Relaxed structures: Pm-3n Nb3Pt(110) on Pm-3m RuAl(110)

3 cells of Nb3Pt(110) on 9 of RuAl(110), with [1-1-1] along [2-21]; the film is strained by +0.0% and +0.0% in the plane and +0.1% along its normal. The learned potential PET-MAD placed the film on the substrate, for up to three pairs of terminations. DFT then relaxed up to 6 Å on each side of the interface, with the rest of the substrate held and the rest of the film rigid, and the same atoms of each slab alone.

The interface (54 Al, 72 Nb, 24 Pt and 54 Ru atoms), relaxed in r2SCAN+rVV10:
204
Lattice="2.9786 8.4249 0 -11.9146 4.2124 0 0 0 40.32" pbc="T T F"
Ru -2.975 2.103 7.31
Ru 0.003 2.103 7.31
Al -10.422 4.21 7.344
Al -7.444 4.21 7.344
Al -4.465 4.21 7.344
Al -1.486 4.21 7.344
Ru -8.933 6.316 7.31
Ru -5.954 6.316 7.31
Ru -2.975 6.316 7.31
Ru 0.003 6.316 7.31
Al -10.422 8.422 7.344
Al -7.444 8.422 7.344
Al -4.465 8.422 7.344
Al -1.486 8.422 7.344
Al 1.493 8.422 7.344
Ru -8.933 10.528 7.31
Ru -5.954 10.528 7.31
Ru -2.975 10.528 7.31
Al -4.466 2.102 9.382
Al -1.487 2.102 9.382
Ru -8.934 4.208 9.416
Ru -5.955 4.208 9.416
Ru -2.977 4.208 9.416
Ru 0.002 4.208 9.416
Al -10.423 6.315 9.382
Al -7.445 6.315 9.382
Al -4.466 6.315 9.382
Al -1.487 6.315 9.382
Al 1.491 6.315 9.382
Ru -8.934 8.421 9.416
Ru -5.955 8.421 9.416
Ru -2.977 8.421 9.416
Ru 0.002 8.421 9.416
Al -7.445 10.527 9.382
Al -4.466 10.527 9.382
Ru -8.934 12.633 9.416
Ru -5.956 2.105 11.485
Ru -2.977 2.105 11.485
Ru 0.002 2.105 11.485
Al -10.424 4.211 11.501
Al -7.445 4.211 11.501
Al -4.467 4.211 11.501
Al -1.488 4.211 11.501
Ru -8.934 6.317 11.485
Ru -5.956 6.317 11.485
Ru -2.977 6.317 11.485
Ru 0.002 6.317 11.485
Al -10.424 8.423 11.501
Al -7.445 8.423 11.501
Al -4.467 8.423 11.501
Al -1.488 8.423 11.501
Al 1.491 8.423 11.501
Ru -8.934 10.53 11.485
Ru -5.956 10.53 11.485
Al -4.472 2.106 13.576
Al -1.494 2.102 13.566
Ru -8.931 4.211 13.596
Ru -5.949 4.219 13.611
Ru -2.982 4.207 13.627
Ru -0.022 4.219 13.582
Al -10.423 6.312 13.571
Al -7.428 6.316 13.598
Al -4.451 6.315 13.608
Al -1.49 6.316 13.62
Al 1.474 6.318 13.604
Ru -8.947 8.427 13.565
Ru -5.94 8.424 13.571
Ru -2.954 8.413 13.588
Ru 0.003 8.425 13.626
Ru 2.971 8.414 13.604
Al -7.451 10.533 13.601
Al -4.463 10.534 13.582
Ru -0.011 2.09 15.646
Al 1.444 4.206 15.62
Al -7.443 8.424 15.564
Al -4.417 8.427 15.626
Ru -5.955 2.121 15.685
Ru -2.981 2.103 15.681
Al -10.43 4.198 15.703
Al -7.442 4.227 15.722
Al -1.489 4.218 15.743
Ru -8.936 6.296 15.673
Ru -5.916 6.309 15.739
Al -1.487 8.414 15.743
Ru -8.967 10.538 15.724
Ru -5.947 10.555 15.695
Al -4.456 4.23 15.771
Ru -2.974 6.298 15.764
Ru -0.003 6.328 15.754
Al 1.479 8.397 15.769
Al -1.49 2.026 17.577
Al -4.453 2.189 17.603
Al -10.438 6.232 17.656
Al -7.42 6.31 17.698
Ru -8.916 8.36 17.651
Ru -5.967 8.49 17.659
Al -7.488 10.534 17.703
Al -4.475 10.634 17.736
Al -1.482 6.304 17.76
Al 1.507 6.309 17.825
Ru 0.097 4.176 17.907
Al -4.479 6.315 17.856
Ru -3.053 8.45 17.897
Ru -5.974 4.232 18.045
Ru -8.919 12.618 18.038
Ru -8.955 4.227 18.054
Ru -2.899 4.244 18.407
Ru -0.064 8.354 18.404
Nb -7.406 8.366 19.823
Nb -2.931 2.045 19.929
Nb -0.39 2.65 19.936
Nb -9.948 7.879 19.908
Nb -4.85 8.816 19.911
Nb -2.494 9.854 19.957
Nb -0.135 5.746 20.244
Nb -4.896 4.481 20.264
Nb -7.88 5.194 20.254
Nb -2.765 6.759 20.265
Nb 2.014 8.014 20.27
Nb -6.862 11.464 20.274
Pt -2.194 4.233 21.382
Pt -0.691 8.268 21.383
Pt -7.244 2.734 21.498
Pt -10.542 5.527 21.489
Pt -5.646 6.851 21.506
Pt -9.167 9.846 21.503
Nb -1.412 1.442 22.329
Nb -4.447 2.626 22.337
Nb 0.494 4.045 22.34
Nb -8.34 7.026 22.297
Nb -6.466 9.657 22.312
Nb -3.38 8.439 22.352
Nb -6.423 4.804 23.211
Nb -3.913 5.512 23.2
Nb -1.44 6.245 23.212
Nb 1.027 6.979 23.2
Nb -8.378 11.888 23.211
Nb -8.89 4.139 23.256
Nb -1.942 3.255 24.12
Nb -10.884 6.445 24.148
Nb -5.916 7.848 24.145
Nb -8.888 8.845 24.143
Nb -0.942 9.231 24.123
Nb -3.916 10.252 24.155
Pt -1.194 0.626 25.055
Pt -4.669 3.435 25.054
Pt 0.295 4.839 25.054
Pt -8.144 6.243 25.055
Pt -3.18 7.647 25.055
Pt -6.655 10.456 25.054
Nb -7.4 3.61 25.967
Nb -10.378 4.663 25.968
Nb -2.435 5.014 25.967
Nb -5.413 6.068 25.968
Nb -0.449 7.472 25.968
Nb -9.386 10.63 25.967
Nb -2.932 2.031 26.88
Nb -0.449 2.734 26.881
Nb -9.882 7.647 26.88
Nb -7.399 8.35 26.881
Nb -4.917 9.052 26.88
Nb -2.435 9.754 26.881
Nb -4.918 4.312 27.794
Nb -7.896 5.365 27.793
Nb 0.046 5.717 27.794
Nb -2.932 6.769 27.793
Nb 2.033 8.173 27.793
Nb -6.904 11.333 27.794
Pt -7.154 2.717 28.691
Pt -2.189 4.121 28.691
Pt -10.63 5.556 28.688
Pt -5.666 6.96 28.688
Pt -0.701 8.364 28.688
Pt -9.14 9.738 28.691
Nb -1.469 1.558 29.631
Nb -4.416 2.492 29.624
Nb 0.548 3.896 29.624
Nb -8.419 7.174 29.631
Nb -3.454 8.579 29.631
Nb -6.402 9.513 29.624
Nb -6.387 4.831 30.448
Nb -1.423 6.235 30.448
Nb -8.373 11.851 30.448
Nb -8.878 4.157 30.458
Nb -3.913 5.561 30.458
Nb 1.051 6.965 30.458
Nb -1.951 3.286 31.482
Nb -10.853 6.396 31.487
Nb -5.889 7.8 31.487
Nb -8.901 8.903 31.482
Nb -0.925 9.204 31.487
Nb -3.936 10.307 31.482
Pt -1.072 0.645 32.211
Pt -4.591 3.469 32.209
Pt 0.373 4.873 32.209
Pt -8.023 6.261 32.211
Pt -3.058 7.666 32.211
Pt -6.577 10.49 32.209
Nb -7.206 3.781 33.071
Nb -10.078 4.624 33.07
Nb -2.242 5.185 33.071
Nb -5.114 6.028 33.07
Nb -0.149 7.432 33.07
Nb -9.192 10.802 33.071

The strained slab of Pm-3n Nb3Pt(110) alone (72 Nb and 24 Pt atoms), relaxed in r2SCAN+rVV10:
96
Lattice="2.9786 8.4249 0 -11.9146 4.2124 0 0 0 26.88" pbc="T T F"
Nb -2.93 2.027 6.832
Nb -0.449 2.735 6.837
Nb -9.879 7.642 6.833
Nb -7.399 8.352 6.837
Nb -4.915 9.046 6.829
Nb -2.434 9.755 6.836
Nb -4.908 4.332 7.532
Nb -7.896 5.345 7.527
Nb 0.056 5.734 7.53
Nb -2.933 6.748 7.527
Nb 2.032 8.15 7.528
Nb -6.888 11.354 7.53
Pt -7.169 2.816 8.253
Pt -2.205 4.222 8.253
Pt -10.608 5.451 8.251
Pt -5.641 6.858 8.252
Pt -0.676 8.26 8.25
Pt -9.155 9.84 8.252
Nb -1.436 1.48 9.296
Nb -4.421 2.575 9.298
Nb 0.543 3.98 9.298
Nb -8.387 7.097 9.296
Nb -3.421 8.5 9.297
Nb -6.407 9.597 9.298
Nb -8.886 4.138 10.207
Nb -6.402 4.835 10.214
Nb -3.922 5.542 10.207
Nb -1.438 6.24 10.215
Nb 1.043 6.946 10.207
Nb -8.388 11.856 10.215
Nb -1.932 3.273 11.077
Nb -10.874 6.403 11.079
Nb -5.911 7.807 11.078
Nb -8.883 8.889 11.078
Nb -0.945 9.211 11.079
Nb -3.918 10.293 11.077
Pt -1.19 0.625 12.029
Pt -4.665 3.434 12.028
Pt 0.299 4.838 12.028
Pt -8.14 6.242 12.029
Pt -3.176 7.646 12.029
Pt -6.651 10.454 12.028
Nb -7.396 3.608 12.941
Nb -10.374 4.662 12.942
Nb -2.431 5.012 12.941
Nb -5.409 6.066 12.942
Nb -0.445 7.47 12.942
Nb -9.382 10.629 12.941
Nb -2.928 2.03 13.855
Nb -0.445 2.732 13.855
Nb -9.878 7.646 13.855
Nb -7.395 8.349 13.855
Nb -4.913 9.05 13.855
Nb -2.431 9.753 13.855
Nb -4.914 4.311 14.769
Nb -7.892 5.364 14.767
Nb 0.05 5.715 14.769
Nb -2.928 6.768 14.767
Nb 2.037 8.172 14.767
Nb -6.9 11.332 14.769
Pt -7.15 2.716 15.665
Pt -2.186 4.12 15.665
Pt -10.626 5.555 15.662
Pt -5.662 6.959 15.662
Pt -0.697 8.363 15.662
Pt -9.136 9.736 15.665
Nb -1.465 1.556 16.605
Nb -4.412 2.491 16.598
Nb 0.552 3.895 16.598
Nb -8.415 7.173 16.605
Nb -3.45 8.577 16.605
Nb -6.398 9.512 16.598
Nb -8.874 4.155 17.432
Nb -6.383 4.829 17.422
Nb -3.909 5.559 17.432
Nb -1.419 6.233 17.422
Nb 1.055 6.963 17.432
Nb -8.369 11.85 17.422
Nb -1.947 3.285 18.456
Nb -10.849 6.394 18.462
Nb -5.885 7.798 18.462
Nb -8.897 8.902 18.456
Nb -0.92 9.202 18.462
Nb -3.932 10.306 18.456
Pt -1.068 0.644 19.185
Pt -4.587 3.468 19.183
Pt 0.377 4.872 19.183
Pt -8.018 6.26 19.185
Pt -3.054 7.664 19.185
Pt -6.573 10.489 19.183
Nb -7.202 3.779 20.045
Nb -10.074 4.622 20.044
Nb -2.238 5.184 20.045
Nb -5.11 6.027 20.044
Nb -0.145 7.431 20.044
Nb -9.188 10.8 20.045

The interface (54 Al, 72 Nb, 24 Pt and 54 Ru atoms), relaxed in r2SCAN+rVV10:
204
Lattice="2.9786 8.4249 0 -11.9146 4.2124 0 0 0 40.32" pbc="T T F"
Ru -2.975 2.103 7.332
Ru 0.003 2.103 7.332
Ru -8.933 6.316 7.332
Ru -5.954 6.316 7.332
Ru -2.975 6.316 7.332
Ru 0.003 6.316 7.332
Ru -8.933 10.528 7.332
Ru -5.954 10.528 7.332
Ru -2.975 10.528 7.332
Al -10.422 4.21 7.365
Al -7.444 4.21 7.365
Al -4.465 4.21 7.365
Al -1.486 4.21 7.365
Al -10.422 8.422 7.365
Al -7.444 8.422 7.365
Al -4.465 8.422 7.365
Al -1.486 8.422 7.365
Al 1.493 8.422 7.365
Al -4.466 2.102 9.403
Al -1.487 2.102 9.403
Ru -8.934 4.208 9.437
Ru -5.955 4.208 9.437
Ru -2.977 4.208 9.437
Ru 0.002 4.208 9.437
Al -10.423 6.315 9.403
Al -7.445 6.315 9.403
Al -4.466 6.315 9.403
Al -1.487 6.315 9.403
Al 1.491 6.315 9.403
Ru -8.934 8.421 9.437
Ru -5.955 8.421 9.437
Ru -2.977 8.421 9.437
Ru 0.002 8.421 9.437
Al -7.445 10.527 9.403
Al -4.466 10.527 9.403
Ru -8.934 12.633 9.437
Ru -5.956 2.105 11.507
Ru -2.977 2.105 11.507
Ru 0.002 2.105 11.507
Al -10.424 4.211 11.523
Al -7.445 4.211 11.523
Al -4.467 4.211 11.523
Al -1.488 4.211 11.523
Ru -8.934 6.317 11.507
Ru -5.956 6.317 11.507
Ru -2.977 6.317 11.507
Ru 0.002 6.317 11.507
Al -10.424 8.423 11.523
Al -7.445 8.423 11.523
Al -4.467 8.423 11.523
Al -1.488 8.423 11.523
Al 1.491 8.423 11.523
Ru -8.934 10.53 11.507
Ru -5.956 10.53 11.507
Al -1.512 2.101 13.618
Ru -8.939 4.212 13.605
Ru -5.947 4.212 13.634
Ru -2.981 4.196 13.639
Ru -0.012 4.202 13.611
Al -10.414 6.324 13.59
Al -7.431 6.318 13.614
Al -4.466 6.316 13.616
Al -1.503 6.314 13.614
Al 1.481 6.308 13.588
Ru -8.921 8.429 13.611
Ru -5.952 8.436 13.64
Ru -2.986 8.421 13.633
Ru 0.007 8.42 13.604
Al -7.421 10.531 13.617
Ru -8.934 12.635 13.594
Al -4.496 2.1 13.655
Al -4.437 10.532 13.655
Ru 0.007 2.095 15.656
Al -10.441 4.211 15.703
Al -7.501 4.231 15.671
Ru -8.938 6.337 15.684
Ru -5.939 6.322 15.737
Ru -2.993 6.312 15.738
Ru 0.005 6.295 15.683
Al -10.423 8.422 15.72
Al -1.431 8.401 15.667
Al 1.509 8.421 15.702
Ru -8.94 10.536 15.653
Ru -3.008 2.09 15.76
Al -4.443 4.205 15.762
Al -1.495 4.202 15.756
Al -7.439 8.429 15.76
Al -4.491 8.429 15.763
Ru -5.925 10.542 15.758
Ru -2.977 10.529 15.88
Al -1.43 2.143 17.622
Al -7.506 10.487 17.614
Al -7.439 6.326 17.688
Al -1.491 6.308 17.691
Al 1.499 6.274 17.667
Al -10.43 6.361 17.672
Ru -6.091 4.194 17.78
Al -4.466 6.318 17.802
Ru -2.84 8.443 17.774
Ru 0.023 4.153 17.884
Ru -8.999 4.294 17.893
Ru 0.068 8.338 17.891
Ru -8.961 8.481 17.895
Al -4.367 2.132 17.996
Al -4.566 10.499 17.992
Ru -8.931 12.633 18.035
Ru -2.942 4.255 18.111
Ru -5.993 8.381 18.122
Pt -0.129 5.89 19.777
Pt -8.789 6.723 19.776
Pt -1.783 1.342 19.865
Pt -7.129 11.257 19.859
Pt -4.96 4.223 19.952
Pt -3.959 8.369 19.951
Nb -7.748 4.226 20.172
Nb -1.172 8.384 20.175
Nb -10.967 5.431 20.322
Nb -2.885 5.745 20.341
Nb -6.037 6.856 20.346
Nb 2.055 7.168 20.326
Nb -0.955 3.582 21.242
Nb -10.417 8.409 21.216
Nb -7.963 9.02 21.238
Nb -3.422 2.763 21.428
Nb -5.493 9.838 21.422
Nb -2.969 10.514 21.411
Nb -10.429 3.706 22.336
Nb -5.457 5.121 22.336
Nb -8.421 6.029 22.325
Nb -0.499 6.573 22.327
Nb -3.459 7.48 22.337
Nb 1.514 8.895 22.339
Pt 0.73 2.122 23.124
Pt -9.647 10.48 23.124
Pt -7.681 3.486 23.175
Pt -2.688 4.909 23.171
Pt -6.229 7.691 23.17
Pt -1.237 9.116 23.177
Nb 0.027 4.724 24.049
Nb -8.943 7.878 24.048
Nb -1.968 2.279 24.065
Nb -4.951 3.318 24.09
Nb -3.967 9.284 24.089
Nb -6.949 10.322 24.064
Nb -9.424 4.896 25.003
Nb -6.941 5.599 25.003
Nb -4.459 6.301 25.003
Nb -1.976 7.003 25.003
Nb 0.505 7.705 25.003
Nb -8.927 12.62 25.003
Nb 0.505 2.966 25.917
Nb -2.473 4.018 25.916
Nb -6.446 8.582 25.917
Nb -9.423 9.635 25.916
Nb -1.481 9.986 25.917
Nb -4.459 11.039 25.916
Pt -1.729 1.386 26.829
Pt -5.204 4.194 26.829
Pt -0.239 5.599 26.829
Pt -8.679 7.003 26.829
Pt -3.715 8.407 26.829
Pt -7.189 11.215 26.829
Nb -7.934 4.369 27.742
Nb -10.912 5.423 27.743
Nb -2.97 5.773 27.742
Nb -5.948 6.827 27.743
Nb 1.994 7.177 27.742
Nb -0.984 8.231 27.743
Nb -3.464 2.79 28.647
Nb -0.981 3.489 28.649
Nb -10.415 8.407 28.647
Nb -7.931 9.106 28.649
Nb -5.45 9.811 28.647
Nb -2.967 10.51 28.649
Nb -5.455 5.061 29.601
Nb -8.44 6.134 29.598
Nb -0.491 6.465 29.601
Nb -3.476 7.538 29.598
Nb 1.489 8.942 29.598
Nb -7.441 12.081 29.601
Pt 0.739 2.135 30.367
Pt -7.673 3.442 30.365
Pt -2.709 4.846 30.365
Pt -6.211 7.752 30.367
Pt -1.246 9.156 30.367
Pt -9.659 10.463 30.365
Nb -1.981 2.273 31.524
Nb -4.951 3.303 31.523
Nb 0.013 4.707 31.523
Nb -8.931 7.89 31.524
Nb -3.967 9.294 31.524
Nb -6.937 10.324 31.523
Nb -9.425 4.895 32.167
Nb -6.943 5.598 32.17
Nb -4.461 6.299 32.167
Nb -1.979 7.002 32.17
Nb 0.504 7.703 32.167
Nb -8.929 12.618 32.17
Nb -7.484 2.777 33.034
Nb 0.544 2.805 33.032
Nb -2.519 4.181 33.034
Nb -6.407 8.421 33.032
Nb -9.469 9.798 33.034
Nb -1.442 9.826 33.032

The strained slab of Pm-3n Nb3Pt(110) alone (72 Nb and 24 Pt atoms), relaxed in r2SCAN+rVV10:
96
Lattice="2.9786 8.4249 0 -11.9146 4.2124 0 0 0 26.88" pbc="T T F"
Pt -1.681 1.219 6.838
Pt -5.237 4.359 6.84
Pt -0.273 5.763 6.84
Pt -8.632 6.835 6.838
Pt -3.667 8.239 6.839
Pt -7.223 11.38 6.84
Nb -7.88 4.214 7.388
Nb -10.951 5.577 7.388
Nb -2.915 5.618 7.388
Nb -5.987 6.981 7.388
Nb 2.049 7.022 7.388
Nb -1.022 8.385 7.388
Nb -3.455 2.789 8.385
Nb -0.973 3.492 8.38
Nb -10.405 8.406 8.385
Nb -7.923 9.108 8.38
Nb -5.44 9.81 8.385
Nb -2.958 10.512 8.38
Nb -10.426 3.769 9.287
Nb -5.462 5.173 9.287
Nb -8.398 6.023 9.286
Nb -0.497 6.577 9.287
Nb -3.434 7.427 9.286
Nb 1.53 8.832 9.286
Pt -7.661 3.479 10.188
Pt -2.696 4.883 10.188
Pt -11.163 6.314 10.189
Pt -6.198 7.718 10.189
Pt -1.234 9.122 10.189
Pt -9.647 10.499 10.188
Nb -1.964 2.249 11.062
Nb -4.945 3.331 11.062
Nb 0.02 4.735 11.062
Nb -8.914 7.866 11.062
Nb -3.95 9.27 11.062
Nb -6.931 10.351 11.063
Nb -9.412 4.896 11.997
Nb -6.929 5.599 11.998
Nb -4.448 6.3 11.997
Nb -1.965 7.003 11.998
Nb 0.517 7.704 11.997
Nb -8.915 12.62 11.998
Nb 0.516 2.965 12.912
Nb -2.462 4.018 12.91
Nb -6.434 8.582 12.912
Nb -9.412 9.634 12.91
Nb -1.47 9.986 12.912
Nb -4.447 11.039 12.91
Pt -1.717 1.386 13.824
Pt -5.192 4.194 13.823
Pt -0.228 5.598 13.823
Pt -8.667 7.002 13.824
Pt -3.703 8.406 13.824
Pt -7.178 11.215 13.823
Nb -7.923 4.369 14.736
Nb -10.901 5.423 14.737
Nb -2.958 5.773 14.736
Nb -5.936 6.827 14.737
Nb 2.006 7.177 14.736
Nb -0.972 8.231 14.737
Nb -3.453 2.79 15.642
Nb -0.969 3.489 15.643
Nb -10.403 8.407 15.642
Nb -7.92 9.106 15.643
Nb -5.439 9.811 15.642
Nb -2.955 10.51 15.643
Nb -5.443 5.06 16.595
Nb -8.428 6.133 16.593
Nb -0.479 6.464 16.595
Nb -3.464 7.537 16.593
Nb 1.5 8.942 16.593
Nb -7.429 12.081 16.595
Pt 0.751 2.135 17.361
Pt -7.662 3.442 17.359
Pt -2.697 4.846 17.359
Pt -6.199 7.752 17.361
Pt -1.235 9.156 17.361
Pt -9.647 10.463 17.359
Nb -1.97 2.273 18.518
Nb -4.939 3.303 18.518
Nb 0.025 4.707 18.518
Nb -8.92 7.89 18.518
Nb -3.955 9.294 18.518
Nb -6.925 10.324 18.518
Nb -9.414 4.894 19.162
Nb -6.932 5.597 19.165
Nb -4.449 6.298 19.162
Nb -1.967 7.001 19.165
Nb 0.515 7.703 19.162
Nb -8.917 12.618 19.165
Nb -7.472 2.777 20.028
Nb 0.555 2.805 20.026
Nb -2.507 4.181 20.028
Nb -6.395 8.421 20.026
Nb -9.457 9.798 20.028
Nb -1.431 9.825 20.026

The interface (54 Al, 72 Nb, 24 Pt and 54 Ru atoms), relaxed in r2SCAN+rVV10:
204
Lattice="2.9786 8.4249 0 -11.9146 4.2124 0 0 0 40.32" pbc="T T F"
Ru -2.975 2.103 7.37
Ru 0.003 2.103 7.37
Al -10.422 4.21 7.404
Al -7.444 4.21 7.404
Al -4.465 4.21 7.404
Al -1.486 4.21 7.404
Ru -8.933 6.316 7.37
Ru -5.954 6.316 7.37
Ru -2.975 6.316 7.37
Ru 0.003 6.316 7.37
Al -10.422 8.422 7.404
Al -7.444 8.422 7.404
Al -4.465 8.422 7.404
Al -1.486 8.422 7.404
Al 1.493 8.422 7.404
Ru -8.933 10.528 7.37
Ru -5.954 10.528 7.37
Ru -2.975 10.528 7.37
Al -4.466 2.102 9.443
Al -1.487 2.102 9.443
Al -10.423 6.315 9.443
Al -7.445 6.315 9.443
Al -4.466 6.315 9.443
Al -1.487 6.315 9.443
Al 1.491 6.315 9.443
Al -7.445 10.527 9.443
Al -4.466 10.527 9.443
Ru -8.934 4.208 9.476
Ru -5.955 4.208 9.476
Ru -2.977 4.208 9.476
Ru 0.002 4.208 9.476
Ru -8.934 8.421 9.476
Ru -5.955 8.421 9.476
Ru -2.977 8.421 9.476
Ru 0.002 8.421 9.476
Ru -8.934 12.633 9.476
Ru -5.956 2.105 11.546
Ru -2.977 2.105 11.546
Ru 0.002 2.105 11.546
Ru -8.934 6.317 11.546
Ru -5.956 6.317 11.546
Ru -2.977 6.317 11.546
Ru 0.002 6.317 11.546
Ru -8.934 10.53 11.546
Ru -5.956 10.53 11.546
Al -10.424 4.211 11.561
Al -7.445 4.211 11.561
Al -4.467 4.211 11.561
Al -1.488 4.211 11.561
Al -10.424 8.423 11.561
Al -7.445 8.423 11.561
Al -4.467 8.423 11.561
Al -1.488 8.423 11.561
Al 1.491 8.423 11.561
Ru -11.9 4.22 13.635
Ru -5.969 4.189 13.623
Ru -2.967 4.195 13.625
Al -4.517 6.32 13.613
Al -1.478 6.315 13.567
Al 1.541 6.309 13.625
Ru -0.006 8.436 13.637
Al -4.463 2.096 13.698
Al -1.49 2.104 13.693
Ru -8.938 4.202 13.667
Ru 0.016 4.2 13.654
Al -10.427 6.319 13.709
Al -7.468 6.308 13.664
Ru -8.917 8.405 13.711
Ru -5.977 8.429 13.704
Ru -2.988 8.43 13.659
Al -7.434 10.524 13.674
Al -4.466 10.515 13.704
Al -4.488 4.208 15.615
Ru -2.968 6.323 15.587
Ru 0.006 6.322 15.615
Al 1.526 8.418 15.648
Al -10.468 4.223 15.718
Al -7.403 4.182 15.695
Al -1.49 4.197 15.741
Ru -6.013 6.325 15.761
Al -10.425 8.4 15.809
Al -4.475 8.441 15.812
Al -1.485 8.452 15.768
Ru -8.891 10.503 15.793
Ru -2.976 2.11 15.87
Ru -0.046 2.131 15.861
Ru -8.944 6.305 15.869
Al -7.452 8.406 15.93
Ru -5.949 10.512 15.856
Ru -2.947 10.496 15.869
Al -1.497 6.338 17.477
Al -4.355 6.399 17.48
Al 1.374 6.259 17.557
Ru -8.894 4.183 17.795
Ru -3.157 4.205 17.816
Ru 0.181 8.487 17.849
Ru -5.882 4.185 17.851
Al -7.469 6.335 17.903
Al -10.478 6.49 17.871
Ru 2.962 8.423 17.91
Al -4.453 10.293 17.912
Al -7.387 10.45 17.879
Ru -0.13 4.338 18.047
Al -4.504 2 18.148
Ru -2.865 8.289 18.112
Al -1.454 2.215 18.152
Ru -5.964 8.266 18.334
Ru -9.025 8.533 18.471
Nb -7.312 3.952 19.783
Nb -10.316 4.465 19.783
Nb -2.195 5.159 19.758
Nb -5.222 6.008 19.799
Nb -0.459 7.301 19.766
Nb -9.357 10.805 19.816
Pt -6.367 10.412 20.362
Pt -1.169 0.735 20.505
Pt -4.475 3.442 20.463
Pt -8.135 6.438 20.465
Pt 0.528 4.838 20.66
Pt -3.074 7.655 20.771
Nb -1.77 3.244 21.439
Nb -10.755 6.512 21.384
Nb -5.805 7.885 21.358
Nb -8.678 8.961 21.424
Nb -0.835 9.329 21.36
Nb -3.743 10.287 21.369
Nb -8.748 4.189 22.333
Nb -6.273 4.924 22.307
Nb -8.242 11.867 22.324
Nb -3.768 5.543 22.439
Nb -1.287 6.259 22.422
Nb 1.165 7.014 22.416
Nb -1.299 1.549 23.221
Nb -4.277 2.589 23.193
Nb 0.726 3.964 23.237
Nb -8.267 7.168 23.209
Nb -6.243 9.637 23.162
Nb -3.314 8.623 23.256
Pt -6.994 2.78 24.136
Pt -10.497 5.587 24.144
Pt -5.547 7.026 24.149
Pt -0.59 8.442 24.137
Pt -2.009 4.117 24.162
Pt -8.974 9.771 24.179
Nb -4.774 4.354 25.062
Nb -7.752 5.408 25.063
Nb 0.19 5.758 25.062
Nb -2.788 6.812 25.063
Nb 2.176 8.216 25.063
Nb -6.76 11.375 25.062
Nb -2.788 2.074 25.976
Nb -0.306 2.775 25.975
Nb -9.738 7.691 25.976
Nb -7.257 8.392 25.975
Nb -4.774 9.095 25.976
Nb -2.292 9.796 25.975
Nb -7.257 3.653 26.889
Nb -10.235 4.705 26.888
Nb -2.293 5.057 26.889
Nb -5.271 6.11 26.888
Nb -0.306 7.514 26.888
Nb -9.243 10.674 26.889
Pt -1.051 0.669 27.801
Pt -4.526 3.477 27.801
Pt 0.438 4.881 27.801
Pt -8.001 6.286 27.801
Pt -3.037 7.69 27.801
Pt -6.512 10.498 27.801
Nb -1.799 3.307 28.733
Nb -10.736 6.452 28.732
Nb -5.772 7.856 28.732
Nb -8.749 8.924 28.733
Nb -0.807 9.26 28.732
Nb -3.784 10.328 28.733
Nb -8.74 4.182 29.596
Nb -6.256 4.88 29.595
Nb -3.775 5.586 29.596
Nb -1.292 6.284 29.595
Nb 1.189 6.99 29.596
Nb -8.242 11.9 29.595
Nb -1.295 1.511 30.519
Nb -4.287 2.626 30.518
Nb 0.678 4.03 30.518
Nb -8.245 7.128 30.519
Nb -3.281 8.532 30.519
Nb -6.272 9.646 30.518
Pt -7.028 2.858 31.488
Pt -2.064 4.262 31.488
Pt -10.466 5.493 31.492
Pt -5.501 6.897 31.492
Pt -0.537 8.302 31.492
Pt -9.014 9.879 31.488
Nb -4.772 4.381 32.282
Nb -7.743 5.376 32.285
Nb 0.192 5.786 32.282
Nb -2.779 6.78 32.285
Nb 2.186 8.185 32.285
Nb -6.758 11.402 32.282
Nb -2.783 2.072 32.993
Nb -0.301 2.778 32.994
Nb -9.733 7.689 32.993
Nb -7.251 8.395 32.994
Nb -4.769 9.093 32.993
Nb -2.287 9.799 32.994
